Relaxed crystal structures

UTaN3 (Pnma), relaxed in r2SCAN:
{"group": "Pnma", "cell": {"a": 5.699, "b": 7.904, "c": 5.546}, "sites": [["U", "4c", 0.0509, 0.25, 0.4979], ["Ta", "4a", 0, 0, 0], ["N", "4c", 0.4631, 0.25, 0.6048], ["N", "8d", 0.1862, 0.5514, 0.6849]]}

LaTa3N6 (P21/m), relaxed in r2SCAN:
{"group": "P2_1/m", "cell": {"a": 8.666, "b": 3.19, "c": 9.046, "beta": 107.22}, "sites": [["La", "2e", 0.0807, 0.25, 0.2025], ["Ta", "2e", 0.164, 0.25, 0.5866], ["Ta", "2e", 0.4963, 0.25, 0.3294], ["Ta", "2e", 0.6725, 0.25, 0.0026], ["N", "2e", 0.1593, 0.25, 0.957], ["N", "2e", 0.3827, 0.25, 0.5304], ["N", "2e", 0.4831, 0.25, 0.102], ["N", "2e", 0.6755, 0.25, 0.7638], ["N", "2e", 0.7584, 0.25, 0.2792], ["N", "2e", 0.9285, 0.25, 0.5887]]}

SrZrN2 (R-3m), relaxed in r2SCANh:
{"group": "R-3m", "cell": {"a": 3.366, "c": 17.734}, "sites": [["Sr", "3a", 0, 0, 0], ["Zr", "3b", 0, 0, 0.5], ["N", "6c", 0, 0, 0.2334]]}

La3Ta3N8 (P4/mmm), relaxed in r2SCAN:
{"group": "P4/mmm", "cell": {"a": 4.053, "c": 12.056}, "sites": [["La", "2h", 0.5, 0.5, 0.1591], ["La", "1d", 0.5, 0.5, 0.5], ["Ta", "1a", 0, 0, 0], ["Ta", "2g", 0, 0, 0.3291], ["N", "2f", 0, 0.5, 0], ["N", "2g", 0, 0, 0.1727], ["N", "4i", 0, 0.5, 0.3634]]}

La3Ta3N8 (P21/c), relaxed in r2SCAN:
{"group": "P2_1/c", "cell": {"a": 12.041, "b": 5.719, "c": 5.722, "beta": 89.75}, "sites": [["La", "4e", 0.1638, 0.5069, 0.012], ["La", "2d", 0.5, 0, 0.5], ["Ta", "2a", 0, 0, 0], ["Ta", "4e", 0.3274, 0.0082, 0.0018], ["N", "4e", 0.9812, 0.2937, 0.2059], ["N", "4e", 0.1721, 0.054, -0.0045], ["N", "4e", 0.3762, 0.2486, 0.2506], ["N", "4e", 0.3457, 0.7475, 0.2482]]}

Ac3Ta3N8 (P4/mbm), relaxed in r2SCAN:
{"group": "P4/mbm", "cell": {"a": 5.794, "c": 12.321}, "sites": [["Ac", "4f", 0, 0.5, 0.1627], ["Ac", "2c", 0, 0.5, 0.5], ["Ta", "2a", 0, 0, 0], ["Ta", "4e", 0, 0, 0.3249], ["N", "4g", 0.2148, 0.7148, 0], ["N", "4e", 0, 0, 0.1715], ["N", "8k", 0.2517, 0.7517, 0.3577]]}

YTaN2 (P63/mmc), relaxed in r2SCANh:
{"group": "P6_3/mmc", "cell": {"a": 3.166, "c": 11.046}, "sites": [["Y", "2a", 0, 0, 0], ["Ta", "2d", "1/3", "2/3", 0.75], ["N", "4f", "1/3", "2/3", 0.1329]]}

Pr3Ta3N8 (P21/c), relaxed in r2SCAN:
{"group": "P2_1/c", "cell": {"a": 11.926, "b": 5.71, "c": 5.72, "beta": 89.76}, "sites": [["Pr", "4e", 0.165, 0.5128, 0.0205], ["Pr", "2d", 0.5, 0, 0.5], ["Ta", "2a", 0, 0, 0], ["Ta", "4e", 0.3274, 0.0122, 0.0039], ["N", "4e", 0.9739, 0.2833, 0.216], ["N", "4e", 0.1725, 0.0709, -0.0071], ["N", "4e", 0.3798, 0.2497, 0.2497], ["N", "4e", 0.3403, 0.7478, 0.2493]]}

La3Ta3N8 (Pc), relaxed in r2SCAN:
{"group": "Pc", "cell": {"a": 12.032, "b": 5.723, "c": 5.728, "beta": 89.76}, "sites": [["La", "2a", 0.1639, 0.2573, 0.0141], ["La", "2a", 0.8356, 0.2439, 0.9911], ["La", "2a", 0.5005, 0.7494, 0.494], ["Ta", "2a", 0.0013, 0.7523, 0.0085], ["Ta", "2a", 0.3286, 0.7583, -0.0025], ["Ta", "2a", 0.6738, 0.7421, -0.006], ["N", "2a", 0.9831, 0.0456, 0.1942], ["N", "2a", 0.0207, 0.458, 0.7824], ["N", "2a", 0.1734, 0.805, 0.9864], ["N", "2a", 0.8292, 0.6969, 0.9947], ["N", "2a", 0.3777, 0.9995, 0.2427], ["N", "2a", 0.6254, 0.5022, 0.7415], ["N", "2a", 0.3472, 0.4972, 0.242], ["N", "2a", 0.6558, 0.0022, 0.7456]]}

SrZrN2 (P63/mmc), relaxed in r2SCAN:
{"group": "P6_3/mmc", "cell": {"a": 3.359, "c": 11.855}, "sites": [["Zr", "2a", 0, 0, 0], ["Sr", "2d", "1/3", "2/3", 0.75], ["N", "4f", "1/3", "2/3", 0.1002]]}
